Relaxed crystal structures

FeNi4Al6 (Immm), relaxed in r2SCAN:
{"group": "Immm", "cell": {"a": 4.002, "b": 5.8, "c": 11.909}, "sites": [["Al", "4g", 0, 0.2617, 0], ["Ni", "4i", 0, 0, 0.1687], ["Al", "8l", 0, 0.2411, 0.3404], ["Fe", "2b", 0, 0.5, 0.5], ["Ni", "4j", 0.5, 0, 0.3227]]}

FeNi4Ga6 (Immm), relaxed in r2SCAN:
{"group": "Immm", "cell": {"a": 3.998, "b": 5.884, "c": 11.9}, "sites": [["Ga", "4g", 0, 0.2683, 0], ["Ni", "4i", 0, 0, 0.1706], ["Ga", "8l", 0, 0.2389, 0.3414], ["Fe", "2b", 0, 0.5, 0.5], ["Ni", "4j", 0.5, 0, 0.3225]]}

CoNi8Si2 (Immm), relaxed in r2SCAN:
{"group": "Immm", "cell": {"a": 3.651, "b": 6.259, "c": 10.451}, "sites": [["Ni", "4g", 0, 0.3017, 0], ["Ni", "4i", 0, 0, 0.1474], ["Ni", "8l", 0, 0.2198, 0.3404], ["Co", "2b", 0, 0.5, 0.5], ["Si", "4j", 0.5, 0, 0.3072]]}

MnNi4Al6 (Immm), relaxed in r2SCAN:
{"group": "Immm", "cell": {"a": 3.959, "b": 6.093, "c": 11.685}, "sites": [["Al", "4g", 0, 0.2776, 0], ["Ni", "4i", 0, 0, 0.1628], ["Al", "8l", 0, 0.2321, 0.3376], ["Mn", "2b", 0, 0.5, 0.5], ["Ni", "4j", 0.5, 0, 0.3189]]}

MnNi4Al6 (Immm), relaxed in PBEsol:
{"group": "Immm", "cell": {"a": 3.946, "b": 6.027, "c": 11.676}, "sites": [["Al", "4g", 0, 0.2737, 0], ["Ni", "4i", 0, 0, 0.1637], ["Al", "8l", 0, 0.2337, 0.34], ["Mn", "2b", 0, 0.5, 0.5], ["Ni", "4j", 0.5, 0, 0.3182]]}

VNi8Si2 (Immm), relaxed in r2SCAN:
{"group": "Immm", "cell": {"a": 3.6, "b": 6.304, "c": 10.64}, "sites": [["Ni", "4g", 0, 0.297, 0], ["Ni", "4i", 0, 0, 0.1477], ["Ni", "8l", 0, 0.2233, 0.3371], ["V", "2b", 0, 0.5, 0.5], ["Si", "4j", 0.5, 0, 0.3121]]}

VCo2Ni6Si2 (Immm), relaxed in r2SCAN:
{"group": "Immm", "cell": {"a": 3.634, "b": 6.099, "c": 10.974}, "sites": [["Co", "4g", 0, 0.2996, 0], ["Ni", "4i", 0, 0, 0.1484], ["Ni", "8l", 0, 0.2189, 0.338], ["V", "2b", 0, 0.5, 0.5], ["Si", "4j", 0.5, 0, 0.3064]]}

CrNi8Si2 (Immm), relaxed in r2SCAN:
{"group": "Immm", "cell": {"a": 3.61, "b": 6.275, "c": 10.679}, "sites": [["Ni", "4g", 0, 0.2978, 0], ["Ni", "4i", 0, 0, 0.1503], ["Ni", "8l", 0, 0.2222, 0.3377], ["Cr", "2b", 0, 0.5, 0.5], ["Si", "4j", 0.5, 0, 0.3111]]}

VNi8As2 (Immm), relaxed in PBEsol:
{"group": "Immm", "cell": {"a": 3.606, "b": 6.419, "c": 10.893}, "sites": [["Ni", "4g", 0, 0.2865, 0], ["Ni", "4i", 0, 0, 0.1481], ["Ni", "8l", 0, 0.2305, 0.3384], ["V", "2b", 0, 0.5, 0.5], ["As", "4j", 0.5, 0, 0.3194]]}

VCo2Ni6Si2 (Immm), relaxed in PBEsol:
{"group": "Immm", "cell": {"a": 3.605, "b": 6.115, "c": 10.855}, "sites": [["Co", "4g", 0, 0.2919, 0], ["Ni", "4i", 0, 0, 0.1497], ["Ni", "8l", 0, 0.2228, 0.337], ["V", "2b", 0, 0.5, 0.5], ["Si", "4j", 0.5, 0, 0.3151]]}

LiNi8Si2 (Immm), relaxed in r2SCAN:
{"group": "Immm", "cell": {"a": 3.687, "b": 6.376, "c": 10.02}, "sites": [["Ni", "4g", 0, 0.31, 0], ["Ni", "4i", 0, 0, 0.1408], ["Ni", "8l", 0, 0.2148, 0.3417], ["Li", "2b", 0, 0.5, 0.5], ["Si", "4j", 0.5, 0, 0.2983]]}
